Relaxed point defects in YAl3C3 (P63/mmc)

Each is one defect in a periodic cell, named by the atoms that it adds and removes. Nearby atoms may have rearranged, and its site needn't be the most stable one. Unless it was free, the lattice is the bulk crystal's, which may come from another functional.

One interstitial C atom (Al54C55Y18, charge -2), loosely relaxed in r2SCAN+rVV10:
127
Lattice="10.2497 0 0 5.1248 8.8765 0 0 0 17.2502" pbc="T T T"
Y 1.711 2.953 0.022
Y 5.136 2.951 0.022
Y 3.421 5.917 0.041
Y 6.84 5.908 -0.001
Y 10.264 5.903 0.01
Y 5.127 8.872 0.012
Y 8.561 8.862 0.028
Y 11.977 8.867 0.021
C 6.837 3.935 1.531
C 10.24 3.933 1.541
C 1.703 0.975 1.594
C 5.118 0.978 1.615
C 8.54 0.981 1.573
C 3.41 3.933 1.646
C 5.128 6.898 1.564
C 8.533 6.894 1.618
C 11.953 6.893 1.61
Al 3.403 1.952 2.325
Al 6.847 1.99 2.325
Al 10.23 1.985 2.332
Al 5.158 4.94 2.329
Al 8.535 4.89 2.323
Al 11.913 4.921 2.333
Al 6.805 7.885 2.325
Al 10.256 7.88 2.322
Al 13.679 7.893 2.335
Al 3.404 3.95 4.233
Al 5.108 0.988 4.325
C 3.398 1.974 4.316
C 6.81 1.976 4.303
C 10.232 1.974 4.322
C 5.101 4.937 4.307
C 8.519 4.933 4.299
C 11.945 4.93 4.314
Al 8.526 6.907 4.287
C 6.815 7.892 4.315
C 10.236 7.887 4.311
C 13.651 7.893 4.316
Al 1.69 0.99 4.384
Al 11.95 6.901 4.354
Al 8.523 0.992 4.451
Al 6.807 3.954 4.548
Al 5.109 6.906 4.484
Al 10.234 3.953 4.555
Al 6.773 1.943 6.299
Al 3.398 1.999 6.321
Al 10.245 1.956 6.341
Al 5.047 4.929 6.32
Al 11.991 4.937 6.321
Al 8.514 5.014 6.285
Al 6.836 7.901 6.319
Al 10.231 7.899 6.308
Al 13.635 7.889 6.326
C 6.788 3.975 6.831
C 10.234 3.99 6.841
C 8.496 0.984 6.915
C 5.102 6.92 6.927
C 1.708 0.987 6.976
C 5.101 0.992 6.985
C 3.394 3.956 7.039
C 8.533 6.924 6.994
C 11.945 6.912 6.992
Y 8.461 3.045 8.451
Y 6.833 0.026 8.627
Y 5.101 2.956 8.643
Y 6.795 5.938 8.639
Y 10.242 5.903 8.603
Y 8.542 8.87 8.611
Y 10.25 0.076 8.664
Y 11.917 2.927 8.662
Y 3.416 5.915 8.67
C 9.9 2.259 9.869
C 8.475 4.976 10.148
C 3.453 1.933 10.206
C 6.809 1.97 10.247
C 6.906 7.84 10.154
C 5.109 4.934 10.346
C 11.937 4.912 10.282
C 13.659 7.903 10.287
C 10.248 7.873 10.356
C 10.559 1.515 10.748
Al 5.125 1.031 10.945
Al 8.439 0.972 10.944
Al 6.886 3.934 10.925
Al 10.137 4.109 10.905
Al 8.492 6.846 10.944
Al 11.974 6.889 10.926
Al 5.179 6.979 10.941
Al 3.395 3.856 10.951
Al 2.051 0.767 11.084
Al 5.13 4.929 12.698
Al 10.26 7.873 12.705
Al 10.359 1.875 12.803
Al 11.963 4.903 12.846
C 8.566 0.98 12.932
C 3.434 3.932 12.945
C 6.838 3.944 12.935
C 10.258 3.89 12.891
C 5.146 6.901 12.943
C 8.57 6.869 12.948
C 11.97 6.882 12.932
Al 13.676 7.875 12.864
C 1.838 0.91 13.038
C 5.165 0.968 12.951
Al 6.854 1.973 12.968
Al 3.477 1.966 13.223
Al 8.551 4.899 13.182
Al 6.865 7.834 13.233
Al 5.194 0.915 14.947
Al 8.579 0.97 14.925
Al 6.775 3.934 14.93
Al 10.314 3.882 14.912
Al 3.441 4.006 14.942
Al 5.079 6.846 14.942
Al 8.638 6.911 14.946
Al 11.96 6.897 14.926
Al 1.721 0.98 14.983
C 8.565 4.906 15.522
C 3.456 1.973 15.572
C 6.855 1.959 15.625
C 6.855 7.853 15.567
C 10.282 1.949 15.67
C 5.124 4.925 15.718
C 11.971 4.92 15.656
C 10.277 7.876 15.722
C 13.673 7.879 15.656
Y 8.554 2.945 17.232

One interstitial C atom (Al54C55Y18, charge +1, atomic moments summing to 0.5 μB), loosely relaxed in r2SCAN+rVV10:
127
Lattice="10.2497 0 0 5.1248 8.8765 0 0 0 17.2502" pbc="T T T"
Y 5.107 2.951 0.023
Y 3.42 5.916 0.039
Y 6.82 5.869 0.001
Y 10.247 5.87 0.01
Y 5.11 8.849 0.048
Y 11.941 2.951 0.067
Y 11.966 8.858 0.062
Y 8.534 8.698 0.243
C 3.411 3.92 1.648
C 6.827 3.91 1.587
C 10.249 3.913 1.574
C 5.107 6.866 1.597
C 11.964 6.865 1.588
C 1.69 0.947 1.716
C 5.136 0.94 1.749
C 8.535 0.962 1.717
C 8.54 6.824 1.805
Al 3.414 1.962 2.337
Al 6.825 1.995 2.336
Al 10.238 1.992 2.34
Al 5.143 4.922 2.35
Al 8.535 4.829 2.355
Al 11.928 4.929 2.356
Al 6.736 7.817 2.378
Al 10.334 7.814 2.379
Al 13.661 7.808 2.364
Al 8.536 6.867 4.109
Al 1.703 0.961 4.203
Al 5.12 0.957 4.165
Al 8.532 0.965 4.16
C 3.409 1.948 4.335
C 6.823 1.947 4.337
C 10.241 1.948 4.336
Al 3.408 3.921 4.274
C 5.114 4.906 4.343
C 11.948 4.907 4.346
C 13.655 7.869 4.35
C 8.531 4.894 4.351
C 6.825 7.86 4.351
C 10.239 7.859 4.353
Al 6.825 3.918 4.459
Al 10.242 3.921 4.498
Al 5.115 6.884 4.511
Al 11.951 6.885 4.52
Al 3.417 1.944 6.321
Al 6.825 1.917 6.317
Al 10.247 1.911 6.32
Al 5.096 4.896 6.334
Al 11.982 4.898 6.338
Al 8.53 4.979 6.332
Al 6.881 7.902 6.33
Al 10.19 7.909 6.33
Al 13.661 7.939 6.334
C 6.822 3.936 7.001
C 10.246 3.934 6.981
C 5.122 6.9 6.976
C 11.949 6.902 6.975
C 1.709 0.977 7.094
C 5.113 0.978 7.108
C 8.535 0.979 7.102
C 3.411 3.931 7.075
C 8.535 6.913 7.132
Y 6.83 0.014 8.631
Y 10.259 0.018 8.632
Y 5.133 2.966 8.626
Y 8.547 2.96 8.602
Y 11.951 2.965 8.628
Y 6.829 5.932 8.625
Y 10.259 5.93 8.629
Y 13.665 5.939 8.611
Y 3.416 0.009 8.66
C 8.547 4.938 10.133
C 3.416 2.014 10.227
C 13.67 7.91 10.154
C 6.839 1.988 10.303
C 10.253 1.986 10.296
C 5.148 4.972 10.304
C 11.941 4.971 10.3
C 6.837 7.914 10.35
C 10.25 7.912 10.354
Al 8.551 0.955 10.949
Al 5.094 1.051 10.949
Al 3.42 3.97 10.891
Al 6.912 3.974 10.932
Al 10.181 3.97 10.937
Al 8.541 6.836 10.949
Al 5.073 6.984 10.939
Al 12.02 6.977 10.938
Al 1.741 1.045 10.957
Al 5.164 4.988 12.647
Al 11.931 4.984 12.669
Al 6.854 7.906 12.718
Al 10.234 7.908 12.698
Al 6.845 2.002 12.798
Al 10.255 1.996 12.832
C 3.425 4.091 12.837
C 8.549 1.007 12.946
C 6.842 3.973 12.93
C 10.258 3.969 12.933
C 5.141 6.947 12.936
C 8.549 6.915 12.947
C 11.953 6.949 12.937
C 1.737 1.02 12.971
C 5.114 1.026 12.958
Al 3.415 2.104 12.996
Al 8.549 4.945 13.206
Al 13.673 7.909 13.165
Al 3.456 4.375 14.774
Al 1.562 0.811 14.933
Al 5.31 0.831 14.905
Al 8.544 1.033 14.943
Al 6.755 3.931 14.923
Al 10.333 3.916 14.927
Al 5.193 6.891 14.938
Al 11.905 6.897 14.932
Al 8.531 6.979 14.948
C 3.486 2.493 15.179
C 8.548 4.919 15.545
C 13.661 7.9 15.558
C 6.813 1.96 15.695
C 10.274 1.955 15.691
C 5.135 4.993 15.713
C 11.965 4.957 15.705
C 6.817 7.849 15.744
C 10.246 7.874 15.759
C 3.373 1.512 15.996
Y 8.527 2.954 17.241

One interstitial C atom (Al54C55Y18, charge +3, atomic moments summing to 0.5 μB), loosely relaxed in r2SCAN+rVV10:
127
Lattice="10.2497 0 0 5.1248 8.8765 0 0 0 17.2502" pbc="T T T"
Y 3.416 0.003 -0.001
Y 1.71 2.955 -0.001
Y 10.248 5.916 0.019
C 8.929 0.748 1.579
C 1.322 0.761 1.554
C 5.128 0.979 1.603
C 3.412 3.952 1.597
C 6.843 3.952 1.577
C 10.249 3.957 1.582
C 8.553 6.896 1.586
C 11.938 6.892 1.601
C 5.114 7.359 1.587
C 0.005 0.005 1.705
Al 3.57 2.061 2.396
Al 6.664 2.071 2.403
Al 10.245 2.136 2.4
Al 5.126 4.726 2.405
Al 8.551 4.936 2.361
Al 11.944 4.937 2.362
Al 6.972 7.803 2.398
Al 13.524 7.806 2.395
Al 10.248 7.872 2.362
C 3.405 1.964 4.334
C 6.83 1.967 4.334
C 5.12 4.926 4.334
C 10.244 1.987 4.351
C 8.541 4.929 4.354
C 11.946 4.928 4.356
C 6.844 7.874 4.35
C 10.243 7.879 4.357
C 13.641 7.874 4.351
Al 1.695 0.977 4.497
Al 5.119 0.961 4.498
Al 8.548 0.975 4.477
Al 3.392 3.951 4.51
Al 6.851 3.953 4.539
Al 10.246 3.962 4.508
Al 5.12 6.912 4.467
Al 8.556 6.89 4.502
Al 11.935 6.889 4.47
Al 3.411 1.966 6.34
Al 6.833 1.959 6.342
Al 10.244 1.98 6.341
Al 5.116 4.937 6.342
Al 6.838 7.878 6.341
Al 13.649 7.878 6.34
Al 8.549 4.935 6.358
Al 11.949 4.938 6.358
Al 10.252 7.879 6.357
C 1.708 0.985 6.952
C 5.123 0.989 6.974
C 8.535 0.985 6.961
C 3.419 3.941 6.969
C 6.827 3.941 6.957
C 10.247 3.948 6.997
C 5.122 6.897 6.965
C 8.544 6.898 7.001
C 11.952 6.899 7.018
Y 8.547 2.945 8.64
Y 11.946 2.948 8.643
Y 5.122 2.955 8.641
Y 6.826 5.926 8.64
Y 13.666 5.927 8.644
Y 5.122 8.873 8.613
Y 8.527 8.868 8.644
Y 11.967 8.869 8.646
Y 10.246 5.913 8.675
C 10.256 1.969 10.137
C 6.832 7.899 10.136
C 13.68 7.899 10.136
C 3.419 1.975 10.247
C 8.546 4.934 10.225
C 11.965 4.933 10.228
C 10.254 7.897 10.227
C 6.843 1.977 10.26
C 5.132 4.938 10.263
Al 1.669 0.964 10.927
Al 5.127 0.973 10.914
Al 8.595 0.96 10.929
Al 10.253 3.906 10.936
Al 3.404 3.954 10.914
Al 6.858 3.959 10.913
Al 8.509 6.927 10.936
Al 11.999 6.928 10.938
Al 5.128 6.965 10.93
Al 6.833 1.981 12.733
Al 5.131 4.929 12.727
Al 3.43 1.981 12.755
Al 11.963 4.937 12.844
Al 10.256 7.893 12.843
C 1.724 0.997 12.892
C 5.134 0.993 12.908
C 8.542 0.997 12.894
C 3.426 3.952 12.908
C 6.841 3.951 12.91
C 10.259 3.958 12.915
Al 8.549 4.937 12.852
C 5.133 6.901 12.895
C 8.556 6.907 12.914
C 11.961 6.907 12.914
Al 10.256 1.98 13.123
Al 6.843 7.893 13.128
Al 13.669 7.892 13.137
Al 8.418 1.068 14.849
Al 5.133 6.755 14.848
Al 5.129 0.988 14.904
Al 1.837 1.061 14.851
Al 3.421 3.948 14.903
Al 6.832 3.945 14.903
Al 10.257 4.011 14.912
Al 8.604 6.879 14.912
Al 11.903 6.874 14.911
C 6.865 7.876 15.449
C 13.641 7.875 15.447
C 10.254 2.007 15.452
C 3.435 1.983 15.674
C 6.826 1.98 15.69
C 5.128 4.922 15.694
C 8.54 4.931 15.671
C 11.969 4.935 15.673
C 10.257 7.898 15.673
Y 5.122 8.871 16.688
Y 5.114 2.949 17.193
Y 8.546 2.968 17.233
Y 6.849 5.914 17.227
Y 13.652 5.909 17.224
Y 11.946 8.871 17.231

One interstitial C atom (Al54C55Y18, charge -1, atomic moments summing to 0.5 μB), loosely relaxed in r2SCAN+rVV10:
127
Lattice="10.2497 0 0 5.1248 8.8765 0 0 0 17.2502" pbc="T T T"
Y 1.715 2.953 0.02
Y 5.134 2.952 0.02
Y 3.418 5.915 0.043
Y 6.844 5.911 0
Y 10.263 5.898 0.01
Y 5.127 8.868 0.008
Y 8.555 8.86 0.029
Y 11.985 8.868 0.018
C 6.838 3.932 1.518
C 10.236 3.928 1.526
C 1.698 0.975 1.606
C 5.121 0.979 1.607
C 8.539 0.984 1.567
C 5.126 6.9 1.562
C 11.952 6.896 1.617
C 3.41 3.931 1.689
C 8.531 6.893 1.667
Al 3.405 1.934 2.319
Al 6.846 1.992 2.322
Al 10.222 1.991 2.331
Al 5.176 4.948 2.324
Al 8.534 4.865 2.32
Al 11.89 4.923 2.327
Al 6.786 7.889 2.322
Al 10.265 7.892 2.314
Al 13.68 7.898 2.332
Al 3.399 3.95 4.12
Al 8.522 6.901 4.162
Al 1.685 0.991 4.333
Al 5.103 0.985 4.315
C 3.393 1.974 4.313
C 6.805 1.976 4.3
C 10.228 1.976 4.319
C 5.093 4.938 4.303
C 8.514 4.931 4.297
C 11.941 4.927 4.309
Al 11.944 6.898 4.31
C 6.813 7.891 4.315
C 10.23 7.884 4.304
C 13.645 7.891 4.314
Al 8.519 0.992 4.448
Al 5.104 6.907 4.465
Al 6.801 3.955 4.552
Al 10.23 3.955 4.568
Al 6.762 1.94 6.289
Al 3.391 2.012 6.314
Al 10.246 1.955 6.329
Al 5.023 4.924 6.31
Al 11.996 4.933 6.315
Al 8.507 5.032 6.279
Al 6.848 7.898 6.314
Al 10.217 7.883 6.299
Al 13.623 7.884 6.319
C 6.768 3.981 6.825
C 10.223 3.989 6.842
C 8.492 0.985 6.918
C 5.093 6.921 6.948
C 1.696 0.995 7.016
C 5.093 0.989 6.988
C 8.524 6.925 7.046
C 11.939 6.909 7.013
C 3.38 3.963 7.086
Y 8.425 3.038 8.439
Y 6.816 0.013 8.618
Y 10.246 0.047 8.641
Y 5.092 2.956 8.642
Y 6.797 5.932 8.633
Y 10.242 5.912 8.596
Y 8.554 8.873 8.614
Y 11.922 2.923 8.672
Y 13.658 5.909 8.662
C 9.859 2.225 9.875
C 8.493 4.964 10.142
C 3.48 1.925 10.205
C 6.793 1.97 10.187
C 6.898 7.836 10.17
C 11.937 4.904 10.278
C 13.675 7.912 10.272
C 5.115 4.929 10.351
C 10.256 7.87 10.36
C 10.663 1.623 10.721
Al 8.392 0.999 10.939
Al 6.892 3.909 10.934
Al 10.14 4.102 10.928
Al 11.984 6.891 10.936
Al 5.147 1.041 10.955
Al 3.393 3.853 10.958
Al 8.499 6.845 10.954
Al 5.18 6.977 10.952
Al 2.073 0.77 11.094
Al 5.137 4.926 12.69
Al 10.265 7.875 12.708
Al 10.372 1.88 12.818
C 8.58 0.989 12.921
C 6.842 3.941 12.941
C 10.265 3.894 12.905
Al 11.971 4.906 12.867
C 11.978 6.887 12.937
Al 13.685 7.881 12.891
C 1.845 0.908 13.046
C 5.173 0.968 12.96
C 3.44 3.931 12.952
C 5.15 6.898 12.951
C 8.577 6.868 12.954
Al 6.86 1.972 13.113
Al 3.485 1.966 13.218
Al 8.553 4.899 13.178
Al 6.869 7.832 13.235
Al 8.604 0.961 14.924
Al 10.316 3.884 14.919
Al 3.447 4.005 14.948
Al 6.774 3.961 14.937
Al 5.084 6.841 14.947
Al 11.96 6.898 14.929
Al 5.175 0.901 14.955
Al 1.73 0.979 14.99
Al 8.642 6.912 14.95
C 8.567 4.911 15.533
C 3.459 1.971 15.59
C 6.859 1.959 15.568
C 6.859 7.852 15.575
C 10.288 1.948 15.67
C 5.124 4.928 15.737
C 11.974 4.922 15.662
C 10.278 7.873 15.738
C 13.675 7.878 15.651
Y 8.55 2.945 17.225

One interstitial Y atom (Al54C54Y19, charge +3), loosely relaxed in r2SCAN+rVV10:
127
Lattice="10.2497 0 0 5.1248 8.8765 0 0 0 17.2502" pbc="T T T"
Y 5.126 2.958 0.054
C 10.246 4.055 1.44
C 8.637 6.843 1.439
C 11.857 6.844 1.435
C 1.694 0.975 1.532
C 8.543 0.972 1.522
C 5.116 6.908 1.52
C 5.122 0.957 1.703
C 3.391 3.955 1.705
C 6.853 3.955 1.711
Al 3.338 1.925 2.308
Al 6.906 1.921 2.309
Al 10.255 2.346 2.259
Al 5.119 5.018 2.31
Al 8.608 4.968 2.294
Al 11.883 4.97 2.294
Al 7.166 7.709 2.26
Al 13.331 7.699 2.26
Al 10.247 7.803 2.294
Y 15.366 8.867 3.089
Al 5.12 0.977 4.045
Al 3.408 3.943 4.042
Al 6.833 3.943 4.036
C 3.457 1.993 4.32
C 6.779 1.994 4.32
C 10.244 1.979 4.302
C 5.119 4.87 4.32
C 8.532 4.923 4.309
C 11.954 4.923 4.309
C 6.839 7.878 4.302
C 10.243 7.887 4.309
C 13.647 7.876 4.3
Al 10.247 3.986 4.606
Al 8.578 6.878 4.61
Al 11.913 6.876 4.616
Al 1.844 1.063 4.737
Al 8.396 1.066 4.743
Al 5.122 6.734 4.745
Al 3.555 2.05 6.331
Al 6.683 2.054 6.331
Al 5.122 4.754 6.331
Al 8.442 4.871 6.316
Al 12.053 4.87 6.317
Al 10.246 8.001 6.317
Al 10.247 1.986 6.358
Al 6.845 7.878 6.358
Al 13.647 7.878 6.359
C 1.733 0.999 6.87
C 8.515 0.999 6.869
C 10.25 3.94 6.902
C 5.123 6.874 6.868
C 8.539 6.905 6.899
C 11.955 6.902 6.894
C 5.121 1.014 7.133
C 3.439 3.924 7.133
C 6.808 3.928 7.137
Y 3.422 0.002 8.647
Y 1.715 2.959 8.645
Y 8.525 2.955 8.648
Y 10.246 5.913 8.575
Y 6.821 0.003 8.653
Y 5.119 2.953 8.739
Y 3.416 5.902 8.653
Y 6.823 5.902 8.65
Y 15.371 8.873 8.658
C 8.56 4.944 10.122
C 11.952 4.945 10.124
C 10.257 7.879 10.124
C 10.257 1.968 10.173
C 6.832 7.9 10.17
C 13.679 7.899 10.161
C 3.407 1.967 10.296
C 6.856 1.966 10.285
C 5.13 4.957 10.282
Al 5.132 0.921 10.937
Al 1.684 0.972 10.929
Al 8.576 0.97 10.931
Al 3.364 3.984 10.937
Al 6.892 3.98 10.936
Al 10.253 3.978 10.928
Al 5.128 6.944 10.933
Al 8.57 6.892 10.929
Al 11.94 6.894 10.932
Al 3.424 1.978 12.743
Al 6.839 1.977 12.76
Al 5.131 4.936 12.765
C 1.717 0.993 12.911
C 5.134 0.995 12.907
C 8.552 0.993 12.912
C 3.427 3.951 12.907
C 6.84 3.951 12.907
C 10.259 3.954 12.905
C 5.134 6.912 12.913
C 8.551 6.91 12.905
C 11.967 6.911 12.907
Al 10.257 1.979 12.962
Al 6.841 7.895 12.971
Al 13.673 7.896 12.994
Al 8.543 4.933 13.106
Al 11.97 4.934 13.108
Al 10.257 7.901 13.107
Al 1.746 1.01 14.891
Al 8.514 1.013 14.894
Al 5.128 1.069 14.889
Al 3.488 3.909 14.89
Al 6.775 3.913 14.892
Al 10.255 3.916 14.894
Al 5.133 6.867 14.896
Al 8.519 6.923 14.895
Al 11.987 6.922 14.897
C 8.528 4.924 15.509
C 11.982 4.924 15.509
C 10.255 7.916 15.509
C 10.255 1.98 15.589
C 6.842 7.894 15.585
C 13.672 7.895 15.575
C 3.439 1.987 15.679
C 6.821 1.989 15.673
C 5.132 4.914 15.672
Y 10.246 5.915 17.12
Y 5.125 8.875 17.14
Y 3.429 0.016 17.173
Y 6.82 0.015 17.178
Y 1.728 2.959 17.173
Y 8.522 2.958 17.178
Y 3.424 5.9 17.181
Y 6.823 5.901 17.182

One interstitial Al atom (Al55C54Y18, charge +3), loosely relaxed in r2SCAN+rVV10:
127
Lattice="10.2497 0 0 5.1248 8.8765 0 0 0 17.2502" pbc="T T T"
Y 5.124 8.874 0.007
Y 5.123 2.957 0.07
C 10.245 3.996 1.502
C 8.583 6.872 1.5
C 11.911 6.875 1.497
C 1.649 0.949 1.605
C 8.593 0.944 1.613
C 5.117 6.969 1.618
C 5.122 0.959 1.7
C 3.393 3.953 1.704
C 6.846 3.951 1.711
Al 3.341 1.926 2.327
Al 6.903 1.922 2.329
Al 10.244 2.181 2.254
Al 5.118 5.016 2.328
Al 8.595 4.961 2.302
Al 11.894 4.964 2.305
Al 7.012 7.777 2.255
Al 10.247 7.816 2.305
Al 13.479 7.779 2.257
Al 15.368 8.871 3.285
Al 5.12 0.979 4.074
Al 3.41 3.941 4.064
Al 6.829 3.94 4.052
C 10.243 1.859 4.271
C 3.449 1.989 4.326
C 6.786 1.99 4.327
C 5.119 4.877 4.326
C 8.527 4.921 4.3
C 11.957 4.923 4.303
C 6.733 7.938 4.271
C 10.244 7.888 4.302
C 13.752 7.937 4.273
Al 10.246 3.945 4.53
Al 8.541 6.898 4.535
Al 11.953 6.899 4.547
Al 1.823 1.051 4.701
Al 8.416 1.052 4.704
Al 5.121 6.758 4.703
Al 3.538 2.041 6.331
Al 6.701 2.044 6.332
Al 10.246 1.966 6.35
Al 5.122 4.777 6.331
Al 8.458 4.882 6.296
Al 12.034 4.881 6.298
Al 10.247 7.979 6.298
Al 6.825 7.887 6.35
Al 13.667 7.889 6.353
C 1.73 0.998 6.871
C 8.517 1 6.872
C 10.249 3.926 6.871
C 5.124 6.874 6.872
C 8.526 6.913 6.868
C 11.969 6.91 6.862
C 5.12 1.008 7.119
C 3.434 3.927 7.121
C 6.812 3.93 7.124
Y 3.422 -0.001 8.64
Y 6.821 0.005 8.648
Y 1.712 2.963 8.637
Y 8.521 2.961 8.644
Y 6.825 5.896 8.647
Y 10.243 5.91 8.581
Y 5.122 2.955 8.731
Y 3.418 5.9 8.65
Y 5.121 8.871 8.672
C 8.56 4.945 10.134
C 11.952 4.946 10.131
C 10.258 7.881 10.13
C 10.256 1.969 10.178
C 6.833 7.898 10.172
C 13.678 7.898 10.157
C 3.407 1.968 10.301
C 6.856 1.965 10.293
C 5.13 4.957 10.292
Al 5.131 0.927 10.945
Al 1.683 0.97 10.938
Al 8.577 0.965 10.942
Al 3.368 3.98 10.945
Al 6.887 3.976 10.946
Al 10.254 3.972 10.936
Al 5.125 6.948 10.945
Al 8.566 6.897 10.937
Al 11.948 6.899 10.939
Al 3.421 1.976 12.754
Al 6.841 1.975 12.774
Al 5.13 4.939 12.774
C 1.715 0.992 12.929
C 5.133 0.994 12.927
C 8.552 0.993 12.93
C 3.426 3.951 12.927
C 6.84 3.951 12.928
C 10.259 3.954 12.924
C 5.134 6.912 12.931
C 8.552 6.91 12.923
C 11.966 6.911 12.923
Al 10.256 1.978 12.987
Al 6.84 7.895 13.005
Al 13.673 7.895 13.049
Al 8.544 4.935 13.104
Al 11.969 4.935 13.109
Al 10.257 7.899 13.111
Al 1.734 1.004 14.92
Al 8.525 1.01 14.922
Al 5.127 1.058 14.918
Al 3.478 3.912 14.917
Al 6.782 3.917 14.919
Al 10.255 3.923 14.921
Al 5.135 6.878 14.924
Al 8.526 6.92 14.921
Al 11.978 6.917 14.923
C 10.255 7.908 15.55
C 10.254 1.98 15.618
C 8.534 4.928 15.555
C 11.976 4.929 15.552
C 6.842 7.892 15.609
C 13.671 7.893 15.586
C 3.431 1.982 15.709
C 6.829 1.985 15.706
C 5.131 4.922 15.705
Y 3.431 0.005 17.204
Y 6.816 0.002 17.202
Y 1.718 2.966 17.2
Y 8.535 2.968 17.195
Y 3.413 5.903 17.199
Y 6.837 5.905 17.195
Y 10.247 5.915 17.182

C in place of one Y atom (Al54C55Y17, charge +1), loosely relaxed in r2SCAN+rVV10:
126
Lattice="10.2497 0 0 5.1248 8.8765 0 0 0 17.2502" pbc="T T T"
Y 6.787 5.97 0.03
Y 8.413 8.87 0.003
C 14.27 8.865 0.014
Y 3.429 5.9 0.058
Y 10.228 5.906 0.097
C 8.923 0.672 1.147
C 5.133 0.992 1.537
C 3.428 3.914 1.518
C 6.826 3.876 1.516
C 10.225 3.864 1.664
C 8.514 6.887 1.662
C 11.959 6.899 1.692
C 1.819 0.992 1.785
C 5.149 6.748 1.812
Al 10.327 1.853 2.255
Al 3.477 2.014 2.348
Al 8.456 4.849 2.322
Al 12.019 4.839 2.322
Al 13.749 7.794 2.294
Al 6.766 7.895 2.283
Al 10.216 7.947 2.334
Al 6.532 2.124 2.414
Al 5.124 4.807 2.355
Al 1.742 0.956 4.086
Al 10.232 3.898 4.128
Al 5.144 6.84 4.091
Al 11.945 6.884 4.101
Al 8.517 6.881 4.156
C 6.826 1.941 4.318
C 10.233 1.917 4.265
C 3.426 1.963 4.345
C 5.117 4.871 4.347
C 8.534 4.904 4.307
C 11.941 4.901 4.307
C 6.822 7.863 4.313
C 10.233 7.861 4.315
C 13.665 7.861 4.284
Al 5.102 0.946 4.58
Al 8.542 0.947 4.59
Al 3.405 3.926 4.554
Al 6.838 3.938 4.604
Al 3.346 1.934 6.328
Al 6.826 1.952 6.338
Al 10.32 1.986 6.286
Al 11.893 4.95 6.312
Al 5.106 4.984 6.323
Al 8.614 4.958 6.304
Al 10.247 7.793 6.313
Al 13.667 7.785 6.292
Al 6.823 7.886 6.291
C 5.119 0.955 6.926
C 8.544 0.96 6.891
C 3.392 3.948 6.95
C 6.843 3.941 6.901
C 1.698 0.975 7.098
C 10.252 3.944 7.074
C 5.111 6.89 7.099
C 8.55 6.882 7.084
C 11.951 6.88 7.105
Y 3.408 0.001 8.633
Y 1.717 2.953 8.647
Y 5.115 2.964 8.597
Y 8.547 2.961 8.599
Y 3.424 5.906 8.639
Y 6.833 5.919 8.605
Y 5.126 8.872 8.616
Y 11.962 8.875 8.618
Y 10.244 5.91 8.661
C 6.835 1.991 10.147
C 10.243 1.982 10.149
C 3.433 1.988 10.21
C 5.138 4.928 10.176
C 6.832 7.896 10.154
C 8.527 4.923 10.313
C 10.253 7.917 10.324
C 11.976 4.93 10.352
C 13.678 7.912 10.364
Al 5.148 1.069 10.934
Al 3.5 3.935 10.946
Al 6.777 3.921 10.94
Al 10.241 3.883 10.927
Al 8.477 6.941 10.924
Al 11.962 6.921 10.911
Al 1.683 0.977 10.957
Al 8.55 1.084 10.953
Al 5.201 6.882 10.965
Al 11.97 4.934 12.648
Al 8.541 4.943 12.676
Al 10.238 7.921 12.67
Al 13.677 7.924 12.657
C 1.714 1.007 12.932
C 5.126 1.008 12.933
C 3.424 3.968 12.945
C 6.831 3.969 12.946
C 10.256 3.999 12.902
C 8.566 6.906 12.905
C 11.966 6.93 12.932
C 8.555 1.007 12.968
Al 3.404 1.989 12.967
C 5.121 6.953 12.992
Al 6.834 1.986 13.146
Al 5.117 4.973 13.142
Al 10.279 2.031 13.165
Al 6.875 7.913 13.166
Al 11.663 6.75 14.835
Al 5.075 0.94 14.913
Al 3.333 3.995 14.929
Al 6.902 4.03 14.93
Al 10.252 4.067 14.892
Al 8.609 6.853 14.903
Al 1.671 0.988 14.959
Al 8.634 1.07 14.956
Al 5.21 7.023 15.004
C 10.282 2.121 15.433
C 6.955 7.882 15.47
C 3.395 1.983 15.644
C 6.843 1.971 15.564
C 5.106 5.003 15.59
C 8.56 4.955 15.741
C 11.957 4.997 15.731
C 10.262 7.881 15.713
C 14.054 8.191 16.12
Y 6.688 0.004 17.238
Y 11.909 2.898 17.229
Y 5.105 2.97 17.153
Y 8.556 2.972 17.18
